Relaxed surfaces of FeTlB2O6 (R-3)

Miller indices refer to the conventional cell with roughly a = 4.8 Å, c = 15.2 Å. A slab's termination, or an adsorbate's site, needn't be the most stable one. Unless it was free, the lattice is the bulk crystal's, which may come from another functional.

A (10-14) slab with CO added as an adsorbate (B16CFe8O49Tl8), relaxed in r2SCAN+U with the first 24 atoms held:
82
Lattice="4.8081 7.539 0 -4.8081 7.539 0 0 0 24.657" pbc="T T F"
O -3.065 9.392 5.979
O 1.744 9.391 5.979
O -1.511 5.683 6.165
O 3.298 5.683 6.165
O -1.094 2.974 6.729
O -3.726 6.405 6.745
O 1.082 6.405 6.745
B -2.483 10.381 6.705
B 2.325 10.381 6.704
O -1.094 10.512 6.73
B -2.345 6.496 6.84
B 2.463 6.496 6.839
Tl 0.031 0.951 6.89
Tl 0.03 8.49 6.889
Fe -0.089 4.744 6.971
Fe -0.089 12.283 6.971
O 1.562 3.714 7.485
O 1.562 11.254 7.485
O -1.804 7.482 7.698
O 3.004 7.482 7.697
O -0.595 5.018 8.834
O -0.594 12.558 8.833
O -4.001 8.778 9.019
O 0.807 8.778 9.019
Tl -2.449 3.982 9.641
Tl 2.356 3.977 9.63
B 0.003 5.969 9.641
Fe -2.383 7.773 9.639
Fe 2.42 7.773 9.642
O -1.364 9.525 9.628
O 3.441 9.523 9.63
B 0.003 13.508 9.64
O -3.433 6.038 9.682
O 1.376 6.036 9.68
B 0.003 2.062 9.763
B 0.006 9.602 9.764
O -0.776 6.802 10.393
O 4.031 6.803 10.392
O 0.558 3.01 10.588
O 0.564 10.547 10.59
O -2.967 8.105 11.558
O 1.826 8.095 11.569
O -1.633 4.321 11.781
O -1.635 11.848 11.76
B 2.386 9.043 12.389
B -2.414 9.051 12.385
Fe -0.03 3.34 12.509
O 1.021 5.074 12.476
B 2.393 5.141 12.513
B -2.413 5.151 12.543
Tl 0.018 7.126 12.541
O -1.045 9.129 12.526
O 3.755 9.128 12.52
Fe -0.024 10.88 12.513
O 1.021 12.614 12.483
Tl 0.046 14.675 12.518
O -3.219 9.875 13.126
O 1.586 9.869 13.136
O 2.994 6.089 13.321
O -1.825 6.093 13.363
O -0.588 3.618 14.465
O -0.613 11.167 14.455
O -3.978 7.414 14.631
O 0.849 7.396 14.681
Fe 2.497 6.365 15.178
Tl -2.443 10.148 15.246
B -0.051 4.605 15.322
Fe -2.338 6.378 15.274
Tl 2.382 10.16 15.253
B -0.06 12.144 15.311
B 0.071 0.73 15.428
O 1.331 4.697 15.415
O 3.493 8.135 15.425
O -1.294 8.157 15.431
O 1.32 12.218 15.402
B 0.093 8.277 15.458
O -0.881 5.409 16.008
O -0.879 12.969 15.992
O 0.667 1.691 16.186
O 0.681 9.258 16.189
C -3.035 6.778 17.481
O -3.227 6.855 18.583

A (10-14) slab with CO added as an adsorbate (B16CFe8O49Tl8), relaxed in r2SCAN+U with the first 24 atoms held:
82
Lattice="4.8081 7.539 0 -4.8081 7.539 0 0 0 24.657" pbc="T T F"
O -3.065 9.392 5.979
O 1.744 9.391 5.979
O -1.511 5.683 6.165
O 3.298 5.683 6.165
O -1.094 2.974 6.729
O -3.726 6.405 6.745
O 1.082 6.405 6.745
B -2.483 10.381 6.705
B 2.325 10.381 6.704
O -1.094 10.512 6.73
B -2.345 6.496 6.84
B 2.463 6.496 6.839
Tl 0.031 0.951 6.89
Tl 0.03 8.49 6.889
Fe -0.089 4.744 6.971
Fe -0.089 12.283 6.971
O 1.562 3.714 7.485
O 1.562 11.254 7.485
O -1.804 7.482 7.698
O 3.004 7.482 7.697
O -0.595 5.018 8.834
O -0.594 12.558 8.833
O -4.001 8.778 9.019
O 0.807 8.778 9.019
Tl -2.448 3.982 9.64
Tl 2.352 3.973 9.62
B 0.003 5.968 9.64
Fe -2.391 7.777 9.645
Fe 2.426 7.775 9.638
O -1.366 9.518 9.631
O 3.445 9.528 9.628
B 0.001 13.512 9.638
O -3.432 6.041 9.681
O 1.373 6.039 9.683
B 0.005 2.061 9.771
B 0.004 9.603 9.758
O -0.784 6.798 10.392
O 4.034 6.813 10.384
O 0.566 2.996 10.606
O 0.559 10.558 10.574
O -2.971 8.106 11.6
O 1.836 8.116 11.553
O -1.638 11.849 11.726
O -1.626 4.3 11.793
B -2.411 9.063 12.424
B 2.393 9.056 12.381
Fe 0 3.32 12.542
B -2.409 5.143 12.53
O 1.019 5.063 12.465
B 2.393 5.14 12.481
Tl 0.026 7.131 12.498
O -1.039 9.136 12.526
O 3.765 9.125 12.536
Fe -0.032 10.887 12.493
O 1.025 12.64 12.459
Tl 0.042 14.689 12.536
O 1.595 9.899 13.107
O -3.197 9.889 13.178
O 2.992 6.099 13.276
O -1.809 6.072 13.358
O -0.605 11.216 14.397
O -0.577 3.51 14.573
O 0.84 7.437 14.574
O -3.971 7.48 14.792
Fe 2.406 6.343 15.125
Fe -2.296 6.349 15.226
Tl 2.294 10.192 15.247
B -0.084 12.196 15.267
B -0.104 4.595 15.362
O 1.25 4.807 15.368
O -1.297 8.015 15.448
O 3.393 8.086 15.39
B 0.058 8.233 15.41
Tl -2.347 10.227 15.377
O 1.288 12.282 15.391
B -0.085 0.481 15.619
O -0.925 13 15.939
O -0.976 5.325 16.075
O 0.61 9.254 16.128
O 0.327 1.071 16.869
C -3.497 9.421 17.165
O -3.173 9.785 18.242

A (10-14) slab with CO added as an adsorbate (B16CFe8O49Tl8), relaxed in r2SCAN+U with the first 24 atoms held:
82
Lattice="4.8081 7.539 0 -4.8081 7.539 0 0 0 24.657" pbc="T T F"
O -3.065 9.392 5.979
O 1.744 9.391 5.979
O -1.511 5.683 6.165
O 3.298 5.683 6.165
O -1.094 2.974 6.729
O -3.726 6.405 6.745
O 1.082 6.405 6.745
B -2.483 10.381 6.705
B 2.325 10.381 6.704
O -1.094 10.512 6.73
B -2.345 6.496 6.84
B 2.463 6.496 6.839
Tl 0.031 0.951 6.89
Tl 0.03 8.49 6.889
Fe -0.089 4.744 6.971
Fe -0.089 12.283 6.971
O 1.562 3.714 7.485
O 1.562 11.254 7.485
O -1.804 7.482 7.698
O 3.004 7.482 7.697
O -0.595 5.018 8.834
O -0.594 12.558 8.833
O -4.001 8.778 9.019
O 0.807 8.778 9.019
Tl -2.449 3.982 9.637
Tl 2.356 3.977 9.627
B 0.003 5.969 9.642
Fe -2.382 7.773 9.637
Fe 2.419 7.773 9.641
O -1.364 9.525 9.628
O 3.441 9.523 9.63
B 0.003 13.508 9.64
O -3.433 6.038 9.683
O 1.376 6.036 9.68
B 0.003 2.062 9.763
B 0.006 9.602 9.764
O -0.776 6.803 10.393
O 4.031 6.803 10.391
O 0.558 3.01 10.588
O 0.564 10.548 10.589
O -2.967 8.106 11.558
O 1.826 8.096 11.569
O -1.631 4.322 11.779
O -1.635 11.849 11.759
B 2.387 9.044 12.388
B -2.412 9.051 12.385
Fe -0.029 3.34 12.509
O 1.022 5.074 12.475
B 2.394 5.142 12.512
B -2.411 5.152 12.542
Tl 0.022 7.125 12.539
O -1.044 9.129 12.526
O 3.757 9.128 12.52
Fe -0.023 10.881 12.511
O 1.023 12.614 12.482
Tl 0.045 14.673 12.514
O -3.217 9.875 13.127
O 1.588 9.87 13.135
O 2.995 6.089 13.32
O -1.822 6.093 13.361
O -0.586 3.616 14.466
O -0.611 11.169 14.454
O -3.976 7.414 14.629
O 0.849 7.396 14.68
Fe 2.498 6.366 15.176
Tl -2.441 10.156 15.247
B -0.048 4.605 15.321
Fe -2.333 6.38 15.269
Tl 2.38 10.161 15.251
B -0.06 12.145 15.31
B 0.075 0.729 15.427
O 1.335 4.698 15.413
O 3.496 8.137 15.422
O -1.294 8.159 15.426
O 1.321 12.22 15.402
B 0.094 8.279 15.455
O -0.878 5.41 16.006
O -0.876 12.974 15.992
O 0.672 1.688 16.187
O 0.682 9.261 16.186
C -3.07 6.755 17.486
O -3.341 6.8 18.573

A (10-14) slab with CO added as an adsorbate (B16CFe8O49Tl8), relaxed in r2SCAN+U with the first 24 atoms held:
82
Lattice="4.8081 7.539 0 -4.8081 7.539 0 0 0 24.657" pbc="T T F"
O -3.065 9.392 5.979
O 1.744 9.391 5.979
O -1.511 5.683 6.165
O 3.298 5.683 6.165
O -1.094 2.974 6.729
O -3.726 6.405 6.745
O 1.082 6.405 6.745
B -2.483 10.381 6.705
B 2.325 10.381 6.704
O -1.094 10.512 6.73
B -2.345 6.496 6.84
B 2.463 6.496 6.839
Tl 0.031 0.951 6.89
Tl 0.03 8.49 6.889
Fe -0.089 4.744 6.971
Fe -0.089 12.283 6.971
O 1.562 3.714 7.485
O 1.562 11.254 7.485
O -1.804 7.482 7.698
O 3.004 7.482 7.697
O -0.595 5.018 8.834
O -0.594 12.558 8.833
O -4.001 8.778 9.019
O 0.807 8.778 9.019
Tl -2.453 3.977 9.631
Tl 2.355 3.976 9.628
B 0.002 5.969 9.64
Fe -2.386 7.775 9.641
Fe 2.423 7.773 9.638
O -1.365 9.523 9.629
O 3.443 9.523 9.629
B 0.003 13.509 9.64
O -3.432 6.038 9.683
O 1.375 6.037 9.682
B 0.005 2.062 9.766
B 0.005 9.602 9.765
O -0.778 6.803 10.392
O 4.031 6.803 10.392
O 0.562 3.006 10.594
O 0.561 10.547 10.59
O -2.973 8.11 11.57
O 1.835 8.105 11.563
O -1.634 4.306 11.764
O -1.639 11.848 11.757
B 2.392 9.05 12.39
B -2.416 9.053 12.402
Fe -0.022 3.337 12.521
B -2.414 5.141 12.513
O 1.018 5.075 12.473
B 2.39 5.142 12.51
Tl 0.038 7.137 12.52
O -1.046 9.129 12.53
O 3.761 9.128 12.528
Fe -0.031 10.88 12.518
O 1.022 12.614 12.471
Tl 0.042 14.675 12.522
O 1.588 9.871 13.136
O -3.216 9.875 13.151
O -1.817 6.092 13.321
O 2.988 6.093 13.315
O -0.61 11.182 14.443
O -0.611 3.632 14.462
O -3.988 7.386 14.669
O 0.827 7.399 14.667
Fe -2.327 6.368 15.18
Fe 2.477 6.364 15.171
B -0.073 4.62 15.32
Tl -2.446 10.164 15.311
Tl 2.362 10.157 15.258
B -0.067 12.158 15.299
O 1.308 4.714 15.415
O -1.326 8.131 15.429
O 3.472 8.127 15.416
O 1.314 12.241 15.417
B 0.055 0.72 15.452
B 0.062 8.264 15.451
O -0.909 5.429 15.998
O -0.9 12.967 15.989
O 0.634 1.698 16.184
O 0.646 9.25 16.184
C -1.421 10.659 17.721
O -0.96 10.846 18.728
